Relaxed structures: P-4m2 Si3Ge(112) [diamond structure (110)] on F-43m YPtSb(110)

3 cells of Si3Ge(112) on 4 of YPtSb(110), with [20-1] along [1-10]; the film is strained by −2.0% and −2.2% in the plane and +1.4% along its normal. The learned potential PET-MAD placed the film on the substrate, for up to three pairs of terminations. DFT then relaxed up to 6 Å on each side of the interface, with the rest of the substrate held and the rest of the film rigid, and the same atoms of each slab alone.

The interface (Ge36H12Pt40Sb40Si108Y40), relaxed in r2SCAN+rVV10:
276
Lattice="9.285 0 0 0 13.131 0 0 0 60.48" pbc="T T F"
Sb 2.32 6.561 7.197
Sb 6.963 6.561 7.197
Sb 2.32 13.127 7.197
Sb 6.963 13.127 7.197
Y 2.323 3.272 7.297
Y 6.966 3.272 7.297
Y 2.323 9.838 7.297
Y 6.966 9.838 7.297
Pt 0.002 4.957 7.492
Pt 4.645 4.957 7.492
Pt 0.002 11.523 7.492
Pt 4.645 11.523 7.492
Y 0 0.022 9.621
Y 4.643 0.022 9.621
Pt 2.319 1.679 9.601
Pt 6.961 1.679 9.601
Sb -0.001 3.266 9.627
Sb 4.642 3.266 9.627
Y 0 6.588 9.621
Y 4.643 6.588 9.621
Pt 2.319 8.244 9.601
Pt 6.961 8.244 9.601
Sb -0.001 9.832 9.627
Sb 4.642 9.832 9.627
Sb 2.321 0 11.939
Sb 6.964 0 11.939
Y 2.321 3.283 11.939
Y 6.964 3.283 11.939
Pt 0 4.924 11.939
Pt 4.643 4.924 11.939
Sb 2.321 6.566 11.939
Sb 6.964 6.566 11.939
Y 2.321 9.848 11.939
Y 6.964 9.848 11.939
Pt 0 11.49 11.939
Pt 4.643 11.49 11.939
Y 0 0 14.26
Y 4.643 0 14.26
Pt 2.321 1.641 14.26
Pt 6.964 1.641 14.26
Sb 0 3.283 14.26
Sb 4.643 3.283 14.26
Y 0 6.566 14.26
Y 4.643 6.566 14.26
Pt 2.321 8.207 14.26
Pt 6.964 8.207 14.26
Sb 0 9.848 14.26
Sb 4.643 9.848 14.26
Sb 2.321 0 16.581
Sb 6.964 0 16.581
Y 2.321 3.283 16.581
Y 6.964 3.283 16.581
Pt 0 4.924 16.581
Pt 4.643 4.924 16.581
Sb 2.321 6.566 16.581
Sb 6.964 6.566 16.581
Y 2.321 9.848 16.581
Y 6.964 9.848 16.581
Pt 0 11.49 16.581
Pt 4.643 11.49 16.581
Y 0 0 18.903
Y 4.643 0 18.903
Pt 2.321 1.641 18.903
Pt 6.964 1.641 18.903
Sb 0 3.283 18.903
Sb 4.643 3.283 18.903
Y 0 6.566 18.903
Y 4.643 6.566 18.903
Pt 2.321 8.207 18.903
Pt 6.964 8.207 18.903
Sb 0 9.848 18.903
Sb 4.643 9.848 18.903
Sb 2.321 0 21.224
Sb 6.964 0 21.224
Y 2.321 3.283 21.224
Y 6.964 3.283 21.224
Pt 0 4.924 21.224
Pt 4.643 4.924 21.224
Sb 2.321 6.566 21.224
Sb 6.964 6.566 21.224
Y 2.321 9.848 21.224
Y 6.964 9.848 21.224
Pt 0 11.49 21.224
Pt 4.643 11.49 21.224
Y 0 0 23.545
Y 4.643 0 23.545
Pt 2.321 1.641 23.545
Pt 6.964 1.641 23.545
Sb 0 3.283 23.545
Sb 4.643 3.283 23.545
Y 0 6.566 23.545
Y 4.643 6.566 23.545
Pt 2.321 8.207 23.545
Pt 6.964 8.207 23.545
Sb 0 9.848 23.545
Sb 4.643 9.848 23.545
Sb 2.329 0.037 25.822
Pt 4.653 4.925 25.816
Sb 2.327 6.594 25.82
Y 6.979 9.807 25.835
Pt 4.642 11.514 25.828
Y 6.98 3.211 25.862
Y 2.312 3.311 25.888
Pt 9.274 4.895 25.858
Sb 6.961 6.52 25.935
Y 2.317 9.87 25.903
Pt 0.006 11.467 25.866
Sb 6.969 13.099 25.958
Sb 4.821 3.141 28.041
Sb 4.83 9.713 28.062
Pt 2.339 1.779 28.221
Sb 9.114 3.252 28.216
Y 0.23 6.536 28.169
Pt 7.064 8.067 28.179
Pt 2.339 8.335 28.23
Sb 9.103 9.832 28.215
Y 0.254 13.084 28.185
Y 4.341 6.342 28.305
Y 4.317 12.91 28.328
Pt 7.077 1.444 28.358
Si 2.167 5.071 30.283
Ge 2.173 11.659 30.255
Si 2.55 2.718 30.416
Si 2.63 9.283 30.413
Si 8.063 0.55 30.516
Si 5.805 0.679 30.536
Si 9.119 4.852 30.457
Ge 8.036 7.132 30.496
Si 9.063 11.435 30.476
Si 5.722 7.153 30.589
Si 4.921 9.329 30.699
Ge 4.873 2.839 30.758
Si 8.932 1.617 32.412
Si 1.944 1.687 32.434
Ge 8.185 3.862 32.421
Si 2.707 6.012 32.387
Ge 1.935 8.242 32.43
Si 8.197 10.429 32.421
Si 5.877 10.52 32.428
Si 2.658 12.607 32.409
Si 5.839 4.01 32.529
Si 8.885 8.202 32.453
Ge 5.003 12.682 32.496
Si 5.008 6.144 32.559
Si 5.802 0.634 34.435
Ge 8.144 0.601 34.41
Si 2.729 2.761 34.376
Si 5.059 2.824 34.411
Ge 1.969 4.99 34.398
Si 8.911 4.973 34.412
Si 5.831 7.193 34.44
Si 8.142 7.165 34.415
Si 2.7 9.353 34.397
Ge 5.062 9.41 34.395
Si 8.939 11.512 34.385
Si 1.969 11.556 34.39
Ge 1.965 1.702 36.373
Si 8.893 1.717 36.379
Si 5.839 3.852 36.355
Si 8.157 3.913 36.363
Si 2.703 6.094 36.379
Ge 5.06 6.079 36.373
Si 8.934 8.229 36.355
Si 1.967 8.29 36.363
Si 5.798 10.471 36.379
Ge 8.155 10.456 36.373
Si 2.744 12.606 36.355
Si 5.062 12.667 36.363
Si 5.831 0.574 38.321
Si 8.15 0.635 38.328
Si 2.696 2.816 38.344
Ge 5.053 2.801 38.338
Si 1.96 5.013 38.328
Si 8.926 4.951 38.321
Si 5.791 7.193 38.344
Ge 8.148 7.178 38.338
Si 2.736 9.328 38.321
Si 5.055 9.389 38.328
Ge 1.958 11.555 38.338
Si 8.886 11.57 38.344
Si 1.952 1.735 40.294
Si 8.919 1.673 40.286
Si 5.784 3.916 40.31
Ge 8.14 3.9 40.304
Si 2.729 6.05 40.286
Si 5.048 6.112 40.294
Ge 1.95 8.277 40.304
Si 8.879 8.293 40.31
Si 5.824 10.427 40.286
Si 8.143 10.489 40.294
Si 2.689 12.67 40.31
Ge 5.045 12.654 40.304
Si 5.776 0.638 42.276
Ge 8.133 0.623 42.269
Si 2.722 2.773 42.252
Si 5.04 2.834 42.259
Ge 1.943 5 42.269
Si 8.871 5.015 42.276
Si 5.817 7.15 42.252
Si 8.135 7.211 42.259
Si 2.681 9.392 42.276
Ge 5.038 9.377 42.269
Si 8.912 11.527 42.252
Si 1.945 11.588 42.259
Ge 1.936 1.722 44.235
Si 8.864 1.737 44.241
Si 5.809 3.872 44.217
Si 8.128 3.934 44.225
Si 2.674 6.114 44.241
Ge 5.031 6.099 44.235
Si 8.905 8.249 44.217
Si 1.938 8.311 44.225
Si 5.769 10.491 44.241
Ge 8.126 10.476 44.235
Si 2.715 12.626 44.217
Si 5.033 12.688 44.225
Si 5.802 0.594 46.183
Si 8.121 0.656 46.19
Si 2.667 2.837 46.206
Ge 5.024 2.821 46.2
Si 1.931 5.033 46.19
Si 8.897 4.971 46.183
Si 5.762 7.214 46.206
Ge 8.119 7.198 46.2
Si 2.707 9.348 46.183
Si 5.026 9.41 46.19
Ge 1.929 11.575 46.2
Si 8.857 11.591 46.206
Si 1.933 1.747 48.147
Si 8.901 1.695 48.137
Si 2.711 6.072 48.137
Si 5.028 6.124 48.147
Si 5.806 10.449 48.137
Si 8.123 10.501 48.147
Si 5.768 3.926 48.172
Ge 8.123 3.917 48.163
Ge 1.933 8.294 48.163
Si 8.863 8.303 48.172
Si 2.673 12.681 48.172
Ge 5.029 12.671 48.163
Si 5.773 0.643 50.133
Ge 8.134 0.646 50.129
Si 2.705 2.787 50.099
Si 5.026 2.838 50.105
Ge 1.944 5.023 50.129
Si 8.868 5.02 50.133
Si 5.8 7.165 50.099
Si 8.121 7.215 50.105
Si 2.678 9.397 50.133
Ge 5.039 9.4 50.129
Si 8.895 11.541 50.099
Si 1.931 11.592 50.105
Ge 1.942 1.721 52.077
Si 8.882 1.756 52.092
Si 5.794 3.874 52.057
Si 8.11 3.936 52.06
Si 2.692 6.133 52.092
Ge 5.037 6.098 52.077
Si 1.92 8.313 52.06
Si 8.889 8.251 52.057
Si 5.787 10.51 52.092
Ge 8.132 10.475 52.077
Si 2.699 12.628 52.057
Si 5.015 12.69 52.06
H 5.272 3.132 53.244
H 8.367 7.509 53.244
H 2.177 11.886 53.244
H 5.505 0.305 53.26
H 8.345 1.009 53.268
H 2.51 2.479 53.286
H 8.6 4.682 53.26
H 2.155 5.386 53.268
H 5.605 6.856 53.286
H 2.409 9.059 53.26
H 5.25 9.763 53.268
H 8.7 11.233 53.286

The strained slab of P-4m2 Si3Ge(112) [diamond structure (110)] alone (Ge36H12Si108), relaxed in r2SCAN+rVV10:
156
Lattice="9.285 0 0 0 13.131 0 0 0 38.4" pbc="T T F"
Ge 5.218 3.058 7.578
Ge 8.311 7.436 7.578
Ge 2.123 11.813 7.577
Si 8.283 0.747 7.788
Si 2.091 5.124 7.789
Si 5.185 9.502 7.789
Si 6.075 1.01 8.453
Si 3.008 3.106 8.484
Si 9.168 5.388 8.454
Si 6.102 7.483 8.483
Si 2.978 9.764 8.453
Si 9.199 11.858 8.483
Si 8.946 1.671 9.863
Si 5.764 3.805 9.898
Si 2.755 6.049 9.863
Si 8.857 8.182 9.898
Si 5.849 10.426 9.863
Si 2.668 12.559 9.897
Si 1.982 1.663 9.981
Ge 8.139 3.897 9.96
Si 5.075 6.04 9.981
Ge 1.948 8.275 9.959
Si 8.17 10.417 9.981
Ge 5.044 12.652 9.959
Ge 8.177 0.628 11.892
Si 2.746 2.758 11.927
Si 5.068 2.791 11.911
Ge 1.986 5.005 11.893
Si 5.84 7.136 11.926
Si 8.161 7.169 11.911
Ge 5.08 9.383 11.893
Si 1.972 11.547 11.911
Si 8.935 11.512 11.926
Si 5.816 0.593 11.955
Si 8.91 4.972 11.955
Si 2.719 9.349 11.955
Ge 1.97 1.681 13.899
Si 8.898 1.696 13.905
Si 5.843 3.831 13.881
Si 8.162 3.893 13.889
Si 2.708 6.073 13.905
Ge 5.064 6.058 13.899
Si 8.938 8.208 13.881
Si 1.972 8.27 13.889
Ge 8.159 10.435 13.899
Si 5.803 10.45 13.905
Si 2.748 12.585 13.881
Si 5.067 12.647 13.889
Si 5.836 0.553 15.846
Si 8.931 4.93 15.846
Si 2.741 9.307 15.846
Si 8.155 0.615 15.854
Si 2.7 2.796 15.87
Ge 5.057 2.78 15.864
Si 1.964 4.992 15.854
Si 5.796 7.173 15.87
Ge 8.152 7.157 15.864
Si 5.059 9.369 15.854
Ge 1.962 11.534 15.864
Si 8.891 11.55 15.87
Si 1.957 1.714 17.82
Si 8.924 1.653 17.812
Si 5.788 3.895 17.836
Ge 8.145 3.88 17.829
Si 2.734 6.03 17.812
Si 5.052 6.091 17.82
Ge 1.955 8.257 17.829
Si 8.883 8.272 17.836
Si 5.829 10.407 17.812
Si 8.147 10.468 17.82
Si 2.693 12.649 17.836
Ge 5.05 12.634 17.829
Si 5.781 0.618 19.801
Ge 8.138 0.602 19.795
Si 2.726 2.752 19.777
Si 5.045 2.814 19.785
Ge 1.948 4.979 19.795
Si 8.876 4.995 19.801
Si 5.822 7.129 19.777
Si 8.14 7.191 19.785
Si 2.686 9.371 19.801
Ge 5.043 9.356 19.795
Si 8.916 11.506 19.777
Si 1.95 11.568 19.785
Si 5.814 3.852 21.743
Si 8.909 8.229 21.743
Si 2.719 12.606 21.743
Ge 1.94 1.702 21.761
Si 8.869 1.717 21.767
Si 8.133 3.913 21.751
Si 2.679 6.094 21.767
Ge 5.036 6.079 21.761
Si 1.943 8.29 21.751
Si 5.774 10.471 21.767
Ge 8.13 10.456 21.761
Si 5.038 12.667 21.751
Si 5.807 0.574 23.709
Si 8.126 0.635 23.716
Si 2.671 2.816 23.732
Ge 5.028 2.801 23.726
Si 1.935 5.013 23.716
Si 8.902 4.951 23.709
Si 5.767 7.193 23.732
Ge 8.123 7.178 23.726
Si 2.712 9.328 23.709
Si 5.031 9.389 23.716
Ge 1.933 11.555 23.726
Si 8.862 11.57 23.732
Si 1.937 1.726 25.673
Si 8.906 1.675 25.663
Si 5.772 3.906 25.698
Ge 8.128 3.897 25.689
Si 2.716 6.052 25.663
Si 5.032 6.103 25.673
Ge 1.938 8.274 25.689
Si 8.867 8.283 25.698
Si 5.811 10.429 25.663
Si 8.127 10.48 25.673
Si 2.678 12.66 25.698
Ge 5.033 12.651 25.689
Si 2.71 2.767 27.625
Si 5.031 2.817 27.631
Si 5.805 7.144 27.625
Si 8.126 7.194 27.631
Si 8.9 11.521 27.625
Si 1.936 11.571 27.631
Si 5.778 0.622 27.659
Ge 8.139 0.625 27.654
Ge 1.949 5.002 27.654
Si 8.873 4.999 27.659
Si 2.683 9.376 27.659
Ge 5.044 9.379 27.654
Ge 1.947 1.7 29.602
Si 8.886 1.736 29.618
Si 5.798 3.853 29.583
Si 8.114 3.916 29.586
Si 2.696 6.113 29.618
Ge 5.042 6.077 29.602
Si 8.893 8.23 29.583
Si 1.924 8.293 29.586
Si 5.791 10.49 29.618
Ge 8.137 10.454 29.602
Si 2.703 12.607 29.583
Si 5.019 12.67 29.586
H 5.509 0.284 30.786
H 8.35 0.989 30.794
H 2.515 2.458 30.812
H 5.276 3.111 30.769
H 8.604 4.661 30.786
H 2.16 5.366 30.794
H 5.61 6.835 30.812
H 8.371 7.488 30.769
H 2.414 9.038 30.786
H 5.255 9.743 30.794
H 8.705 11.213 30.812
H 2.181 11.865 30.769
